Relaxed structures: I41/amd MoB(001) on Pm-3m SrZrO3(100)

9 cells of MoB(001) on 5 of SrZrO3(100), with [100] along [012]; the film is strained by −0.9% and −0.9% in the plane and +0.9% along its normal. The learned potential PET-MAD placed the film on the substrate, for up to three pairs of terminations. DFT then relaxed up to 6 Å on each side of the interface, with the rest of the substrate held and the rest of the film rigid, and the same atoms of each slab alone.

The interface (54 B, 54 Mo, 75 O, 25 Sr and 25 Zr atoms), relaxed in r2SCAN+rVV10:
233
Lattice="4.1398 8.2797 0 -8.2797 4.1398 0 0 0 46.08" pbc="T T F"
O -2.088 2.053 6.98
O -6.228 6.193 6.98
O -2.088 6.193 6.98
O 2.052 6.193 6.98
O -2.088 10.333 6.98
Sr -8.268 4.151 7.29
Sr -4.128 4.151 7.29
Sr 0.012 4.151 7.29
Sr -4.128 8.29 7.29
Sr 0.012 8.29 7.29
Zr -2.071 2.069 9.005
Zr -6.21 6.209 9.005
Zr -2.071 6.209 9.005
Zr 2.069 6.209 9.005
Zr -2.071 10.349 9.005
O -0.002 2.063 9.062
O -6.213 4.137 9.061
O -2.073 4.137 9.061
O 2.067 4.137 9.061
O -4.142 6.203 9.062
O -0.003 6.203 9.062
O -2.073 8.277 9.061
O 2.067 8.277 9.061
O -4.142 10.342 9.062
O -0.002 10.342 9.062
O -2.07 2.069 11.137
O -6.21 6.209 11.137
O -2.07 6.209 11.137
O 2.069 6.209 11.137
O -2.07 10.348 11.137
Sr -4.14 4.137 11.197
Sr 0 4.137 11.197
Sr -4.14 8.277 11.197
Sr 0 8.277 11.197
Sr -4.14 12.417 11.197
O -4.14 2.07 13.192
Zr -2.07 2.07 13.192
O 0 2.07 13.192
O -6.21 4.14 13.192
O -2.07 4.14 13.192
O 2.07 4.14 13.192
Zr -6.21 6.21 13.192
O -4.14 6.21 13.192
Zr -2.07 6.21 13.192
O 0 6.21 13.192
Zr 2.07 6.21 13.192
O -2.07 8.28 13.192
O 2.07 8.28 13.192
O -4.14 10.35 13.192
Zr -2.07 10.35 13.192
Sr 0 0 15.262
O -2.07 2.07 15.262
Sr -4.14 4.14 15.262
Sr 0 4.14 15.262
O -6.21 6.21 15.262
O -2.07 6.21 15.262
O 2.07 6.21 15.262
Sr -4.14 8.28 15.262
Sr 0 8.28 15.262
O -2.07 10.35 15.262
O -4.14 2.07 17.332
Zr -2.07 2.07 17.332
O 0 2.07 17.332
O -6.21 4.14 17.332
O -2.07 4.14 17.332
O 2.07 4.14 17.332
Zr -6.21 6.21 17.332
O -4.14 6.21 17.332
Zr -2.07 6.21 17.332
O 0 6.21 17.332
Zr 2.07 6.21 17.332
O -2.07 8.28 17.332
O 2.07 8.28 17.332
O -4.14 10.35 17.332
Zr -2.07 10.35 17.332
Sr 0 0 19.402
O -2.07 2.07 19.402
Sr -4.14 4.14 19.402
Sr 0 4.14 19.402
O -6.21 6.21 19.402
O -2.07 6.21 19.402
O 2.07 6.21 19.402
Sr -4.14 8.28 19.402
Sr 0 8.28 19.402
O -2.07 10.35 19.402
O 0.034 1.718 21.284
O 1.719 4.105 21.284
O -5.859 4.174 21.284
O -4.175 6.561 21.285
O -2.072 4.14 21.441
Zr -6.21 6.21 21.435
O -4.14 10.351 21.445
Zr -2.011 2.04 21.467
Zr -2.13 6.24 21.467
Zr 2.038 6.151 21.467
Zr -2.039 10.408 21.467
O -0.063 6.276 21.614
O 2.003 8.218 21.614
O -2.005 8.341 21.614
O 0.062 10.282 21.613
Sr -0.001 8.28 23.422
O -1.505 2.158 23.496
Sr -4.134 4.066 23.521
Sr -0.007 4.214 23.523
O 2.149 5.644 23.496
O -2.635 6.123 23.497
Sr -4.069 8.286 23.518
Sr 4.067 8.273 23.516
O -2.15 10.915 23.495
O -6.212 6.209 23.615
O -0.093 6.276 24.97
O 2.009 8.186 24.959
O -2.011 8.373 24.962
O 0.091 10.285 24.97
O -2.07 4.14 25.301
O -4.14 10.348 25.283
Zr -2.078 2.019 25.416
Zr 2.021 6.217 25.416
Zr -2.064 6.261 25.418
Zr -2.023 10.344 25.416
Zr -6.213 6.21 25.678
O 0.023 1.546 25.891
O 1.541 4.113 25.887
O -5.69 4.166 25.888
O -4.169 6.732 25.89
B 0.685 6.234 27.918
B -2.05 7.587 27.921
B 2.037 8.969 27.919
B -0.699 10.322 27.919
Mo -0.046 1.399 28.025
B -0.732 3.483 27.964
Mo -5.54 4.097 28.027
Mo 1.388 4.18 28.027
B -3.419 4.793 27.963
Mo -4.105 6.878 28.026
B -4.805 9.002 27.962
B -3.488 11.695 27.963
B -6.216 6.208 28.055
Mo -0.007 8.278 28.349
Mo -2.779 2.766 28.408
Mo -1.374 5.51 28.408
Mo 2.758 6.915 28.404
Mo -2.772 9.641 28.404
Mo -0.667 3.432 30.205
Mo -3.486 4.844 30.205
Mo -6.216 6.208 30.186
Mo 0.695 6.176 30.187
Mo -2.103 7.57 30.187
Mo -4.857 8.934 30.202
Mo 2.09 8.986 30.186
Mo -0.709 10.38 30.187
Mo -3.436 11.762 30.203
B -0.007 8.278 30.839
B 0.008 1.384 30.888
B -2.759 2.778 30.861
B 1.377 4.122 30.889
B -5.531 4.154 30.889
B -1.395 5.498 30.86
B -4.162 6.892 30.887
B 2.775 6.889 30.863
B -2.788 9.667 30.863
B 0.692 2.754 31.931
B -2.077 4.138 31.913
B -4.846 5.522 31.931
B 2.064 5.516 31.925
B -0.695 6.896 31.904
B -3.461 8.277 31.922
B 3.447 8.279 31.923
B 0.681 9.66 31.904
B -2.077 11.04 31.926
Mo -1.396 2.066 32.646
Mo -4.142 3.441 32.648
Mo -0.011 4.835 32.648
Mo -2.757 6.21 32.646
Mo 1.371 7.592 32.633
Mo -1.385 8.964 32.633
Mo -4.147 10.348 32.646
Mo -6.907 4.829 32.657
Mo -5.526 7.587 32.657
Mo 0.683 2.758 34.426
Mo -2.077 4.138 34.426
Mo -4.837 5.518 34.426
Mo 2.063 5.518 34.426
Mo -0.697 6.898 34.426
Mo -3.457 8.278 34.426
Mo 3.443 8.278 34.426
Mo 0.683 9.658 34.426
Mo -2.077 11.038 34.426
B -1.387 2.067 35.136
B -4.147 3.447 35.136
B -6.907 4.827 35.136
B -0.008 4.827 35.136
B -2.767 6.207 35.136
B -5.527 7.587 35.136
B 1.373 7.587 35.136
B -1.387 8.967 35.136
B -4.147 10.347 35.136
B -0.008 1.377 36.204
B -2.768 2.757 36.204
B -5.528 4.137 36.204
B 1.372 4.137 36.204
B -1.388 5.517 36.204
B -4.148 6.897 36.204
B 2.751 6.897 36.204
B -0.008 8.277 36.204
B -2.768 9.657 36.204
Mo -0.698 3.448 36.85
Mo -3.457 4.828 36.85
Mo -6.217 6.207 36.85
Mo 0.682 6.208 36.85
Mo -2.078 7.588 36.85
Mo -4.837 8.967 36.85
Mo 2.062 8.967 36.85
Mo -0.698 10.347 36.85
Mo -3.457 11.727 36.85
Mo -0.009 1.379 38.761
Mo -2.769 2.759 38.761
Mo -5.529 4.139 38.761
Mo 1.371 4.139 38.761
Mo -1.389 5.519 38.761
Mo -4.149 6.899 38.761
Mo 2.751 6.899 38.761
Mo -0.009 8.279 38.761
Mo -2.769 9.659 38.761
B -0.697 3.45 39.096
B -3.457 4.83 39.096
B -6.217 6.209 39.096
B 0.683 6.209 39.096
B -2.077 7.589 39.096
B -4.837 8.969 39.096
B 2.062 8.969 39.096
B -0.697 10.349 39.096
B -3.457 11.729 39.096

The strained slab of I41/amd MoB(001) alone (54 B and 54 Mo atoms), relaxed in r2SCAN+rVV10:
108
Lattice="4.1398 8.2797 0 -8.2797 4.1398 0 0 0 25.6" pbc="T T F"
B -0.7 3.448 7.172
B -3.46 4.828 7.172
B -6.22 6.208 7.172
B 0.68 6.208 7.172
B -2.08 7.588 7.172
B -4.84 8.968 7.172
B 2.06 8.968 7.172
B -0.7 10.347 7.172
B -3.46 11.727 7.172
Mo -0.01 1.378 7.608
Mo -2.77 2.758 7.608
Mo -5.53 4.138 7.608
Mo 1.37 4.138 7.608
Mo -1.39 5.518 7.608
Mo -4.15 6.898 7.608
Mo 2.75 6.898 7.608
Mo -0.01 8.278 7.608
Mo -2.77 9.658 7.608
Mo -0.7 3.448 9.457
Mo -3.46 4.828 9.457
Mo -6.22 6.208 9.457
Mo 0.68 6.208 9.457
Mo -2.08 7.588 9.457
Mo -4.84 8.968 9.457
Mo 2.06 8.968 9.457
Mo -0.7 10.348 9.457
Mo -3.46 11.728 9.457
B -0.01 1.378 10.143
B -2.77 2.758 10.143
B -5.53 4.138 10.143
B 1.37 4.138 10.143
B -1.39 5.518 10.143
B -4.15 6.898 10.143
B 2.75 6.898 10.143
B -0.01 8.278 10.143
B -2.77 9.658 10.143
B 0.68 2.758 11.19
B -2.08 4.138 11.19
B -4.84 5.518 11.19
B 2.06 5.518 11.19
B -0.7 6.898 11.19
B -3.46 8.278 11.19
B 3.44 8.278 11.19
B 0.68 9.658 11.19
B -2.08 11.038 11.19
Mo -1.39 2.068 11.902
Mo -4.15 3.448 11.902
Mo -6.91 4.828 11.902
Mo -0.01 4.828 11.902
Mo -2.77 6.208 11.902
Mo -5.53 7.588 11.902
Mo 1.37 7.588 11.902
Mo -1.39 8.968 11.902
Mo -4.15 10.348 11.902
Mo 0.68 2.758 13.697
Mo -2.08 4.138 13.697
Mo -4.84 5.518 13.697
Mo 2.06 5.518 13.697
Mo -0.7 6.898 13.697
Mo -3.46 8.278 13.697
Mo 3.44 8.278 13.697
Mo 0.68 9.658 13.697
Mo -2.08 11.038 13.697
B -1.39 2.067 14.406
B -4.15 3.447 14.406
B -6.91 4.827 14.406
B -0.011 4.827 14.406
B -2.77 6.207 14.406
B -5.53 7.587 14.406
B 1.369 7.587 14.406
B -1.39 8.967 14.406
B -4.15 10.347 14.406
B -0.011 1.377 15.474
B -2.771 2.757 15.474
B -5.531 4.137 15.474
B 1.369 4.137 15.474
B -1.391 5.517 15.474
B -4.151 6.897 15.474
B 2.748 6.897 15.474
B -0.011 8.277 15.474
B -2.771 9.656 15.474
Mo -0.701 3.447 16.121
Mo -3.46 4.827 16.121
Mo -6.22 6.207 16.121
Mo 0.679 6.207 16.121
Mo -2.081 7.587 16.121
Mo -4.84 8.967 16.121
Mo 2.059 8.967 16.121
Mo -0.701 10.347 16.121
Mo -3.461 11.727 16.121
Mo -0.012 1.379 18.031
Mo -2.772 2.759 18.031
Mo -5.532 4.139 18.031
Mo 1.368 4.139 18.031
Mo -1.392 5.519 18.031
Mo -4.152 6.899 18.031
Mo 2.748 6.899 18.031
Mo -0.012 8.279 18.031
Mo -2.772 9.659 18.031
B -0.7 3.449 18.366
B -3.46 4.829 18.366
B -6.22 6.209 18.366
B 0.679 6.209 18.366
B -2.08 7.589 18.366
B -4.84 8.969 18.366
B 2.059 8.969 18.366
B -0.7 10.349 18.366
B -3.46 11.729 18.366

The interface (54 B, 54 Mo, 75 O, 25 Sr and 25 Zr atoms), relaxed in r2SCAN+rVV10:
233
Lattice="4.1398 8.2797 0 -8.2797 4.1398 0 0 0 46.08" pbc="T T F"
Zr -2.072 2.065 7.124
O 0.002 2.064 7.137
O -6.204 4.136 7.137
O -2.064 4.136 7.137
Zr -6.212 6.205 7.124
O -4.138 6.204 7.137
Zr -2.072 6.205 7.124
O 0.002 6.204 7.137
Zr 2.068 6.205 7.124
O -6.204 8.276 7.137
O -2.064 8.276 7.137
O 2.075 8.276 7.137
O -4.138 10.344 7.137
Zr -2.072 10.345 7.124
O 0.002 10.344 7.137
Sr -4.148 4.134 8.958
Sr -0.008 4.134 8.958
Sr -4.148 8.274 8.958
Sr -0.008 8.274 8.958
Sr 4.132 8.274 8.958
O -2.065 2.068 9.077
O -6.205 6.208 9.077
O -2.065 6.208 9.077
O 2.075 6.208 9.077
O -2.065 10.348 9.077
O -4.136 2.07 11.164
Zr -2.069 2.069 11.169
O 0.004 2.07 11.164
O -6.196 4.139 11.166
O -2.056 4.139 11.166
Zr -6.209 6.209 11.169
O -4.136 6.21 11.164
Zr -2.069 6.209 11.169
O 0.004 6.21 11.164
Zr 2.071 6.209 11.169
O -6.196 8.279 11.166
O -2.056 8.279 11.166
O 2.084 8.279 11.166
O -4.136 10.35 11.164
Zr -2.069 10.349 11.169
Sr 0 0 13.215
O -2.07 2.07 13.215
Sr -4.14 4.14 13.215
Sr 0 4.14 13.215
O -6.21 6.21 13.215
O -2.07 6.21 13.215
O 2.07 6.21 13.215
Sr -4.14 8.28 13.215
Sr 0 8.28 13.215
O -2.07 10.35 13.215
O -4.14 2.07 15.285
Zr -2.07 2.07 15.285
O 0 2.07 15.285
O -6.21 4.14 15.285
O -2.07 4.14 15.285
O 2.07 4.14 15.285
Zr -6.21 6.21 15.285
O -4.14 6.21 15.285
Zr -2.07 6.21 15.285
O 0 6.21 15.285
Zr 2.07 6.21 15.285
O -2.07 8.28 15.285
O 2.07 8.28 15.285
O -4.14 10.35 15.285
Zr -2.07 10.35 15.285
Sr 0 0 17.355
O -2.07 2.07 17.355
Sr -4.14 4.14 17.355
Sr 0 4.14 17.355
O -6.21 6.21 17.355
O -2.07 6.21 17.355
O 2.07 6.21 17.355
Sr -4.14 8.28 17.355
Sr 0 8.28 17.355
O -2.07 10.35 17.355
O -4.14 2.07 19.425
Zr -2.07 2.07 19.425
O 0 2.07 19.425
O -6.21 4.14 19.425
O -2.07 4.14 19.425
O 2.07 4.14 19.425
Zr -6.21 6.21 19.425
O -4.14 6.21 19.425
Zr -2.07 6.21 19.425
O 0 6.21 19.425
Zr 2.07 6.21 19.425
O -2.07 8.28 19.425
O 2.07 8.28 19.425
O -4.14 10.35 19.425
Zr -2.07 10.35 19.425
Sr -4.127 4.02 21.42
Sr -0.011 4.275 21.437
Sr -4.026 8.286 21.418
Sr 3.997 8.255 21.44
O -2.146 1.952 21.476
O -6.154 6.225 21.518
O 1.96 6.245 21.48
O -2.042 6.339 21.487
Sr -0.007 8.289 21.452
O -1.943 10.283 21.486
O -2.084 4.138 23.167
O -4.138 10.335 23.173
Zr -6.203 6.204 23.52
O 0.044 6.216 23.549
O 2.063 8.313 23.543
O 0 2.021 23.587
Zr -2.1 2.094 23.584
O -6.151 4.129 23.621
O 2.027 4.139 23.648
Zr -2.038 6.177 23.602
Zr 2.103 6.232 23.592
O -2.039 8.232 23.606
Zr -2.095 10.309 23.602
O -0.04 10.304 23.594
O -4.133 6.257 23.684
Sr -0.104 4.043 25.277
Sr -4.02 4.199 25.278
Sr 0.036 8.241 25.319
Sr -4.215 8.386 25.286
Sr -4.054 12.313 25.28
O -2.285 2.512 25.572
O -1.804 5.755 25.591
O 2.489 6.477 25.587
O -2.547 10.137 25.591
O -6.269 6.193 25.731
B -6.226 6.228 27.118
B 0.642 6.203 27.784
B -2.113 7.64 27.771
B 2.074 8.959 27.781
B -0.673 10.395 27.777
B -0.671 3.461 27.894
B -3.501 4.858 27.89
B -4.848 8.963 27.904
B -3.465 11.781 27.903
Mo -2.718 2.742 27.986
Mo -1.452 5.574 27.953
Mo 2.703 6.868 27.96
Mo -2.739 9.736 27.957
Mo -0.02 1.394 28.282
Mo -5.534 4.161 28.277
Mo 1.364 4.158 28.275
Mo -4.159 6.924 28.273
Mo -0.02 8.302 28.313
Mo -6.226 6.23 30.011
Mo 0.675 6.221 30.05
Mo -2.095 7.607 30.047
Mo -0.71 10.38 30.048
Mo -0.72 3.478 30.088
Mo -3.449 4.846 30.086
Mo -4.832 9.021 30.094
Mo 2.063 8.993 30.051
Mo -3.479 11.722 30.095
B -0.017 1.395 30.739
B -2.78 2.775 30.75
B -5.537 4.157 30.736
B 1.367 4.165 30.736
B -4.156 6.928 30.735
B -0.017 8.3 30.728
B -1.392 5.548 30.753
B 2.731 6.926 30.753
B -2.764 9.674 30.753
B 0.675 2.781 31.784
B -2.086 4.161 31.817
B -4.846 5.542 31.782
B 2.054 5.546 31.798
B -0.706 6.921 31.778
B -3.461 8.304 31.799
B 3.429 8.296 31.801
B 0.673 9.681 31.778
B -2.087 11.055 31.798
Mo -1.392 2.086 32.52
Mo -4.164 3.469 32.521
Mo -6.913 4.857 32.508
Mo -0.008 4.852 32.522
Mo -2.781 6.236 32.52
Mo -5.538 7.604 32.508
Mo 1.356 7.615 32.513
Mo -1.388 8.987 32.512
Mo -4.156 10.371 32.538
Mo 0.674 2.781 34.302
Mo -2.086 4.161 34.302
Mo -4.846 5.541 34.302
Mo 2.054 5.541 34.302
Mo -0.706 6.921 34.302
Mo -3.466 8.301 34.302
Mo 3.434 8.301 34.302
Mo 0.674 9.681 34.302
Mo -2.086 11.061 34.302
B -1.397 2.09 35.012
B -4.157 3.47 35.012
B -6.917 4.85 35.012
B -0.017 4.85 35.012
B -2.777 6.229 35.012
B -5.537 7.609 35.012
B 1.363 7.61 35.012
B -1.397 8.989 35.012
B -4.157 10.369 35.012
B -0.018 1.4 36.079
B -2.778 2.78 36.079
B -5.538 4.16 36.079
B 1.362 4.16 36.079
B -1.398 5.54 36.079
B -4.158 6.92 36.079
B 2.742 6.92 36.079
B -0.018 8.3 36.079
B -2.778 9.679 36.079
Mo -0.707 3.47 36.726
Mo -3.467 4.85 36.726
Mo -6.227 6.23 36.726
Mo 0.673 6.23 36.726
Mo -2.087 7.61 36.726
Mo -4.847 8.99 36.726
Mo 2.053 8.99 36.726
Mo -0.707 10.37 36.726
Mo -3.467 11.75 36.726
Mo -0.018 1.402 38.636
Mo -2.778 2.782 38.636
Mo -5.538 4.162 38.636
Mo 1.362 4.162 38.636
Mo -1.398 5.542 38.636
Mo -4.158 6.921 38.636
Mo 2.742 6.922 38.636
Mo -0.018 8.302 38.636
Mo -2.778 9.681 38.636
B -0.707 3.472 38.971
B -3.467 4.852 38.971
B -6.227 6.232 38.971
B 0.673 6.232 38.971
B -2.087 7.612 38.971
B -4.847 8.992 38.971
B 2.053 8.992 38.971
B -0.707 10.372 38.971
B -3.467 11.752 38.971
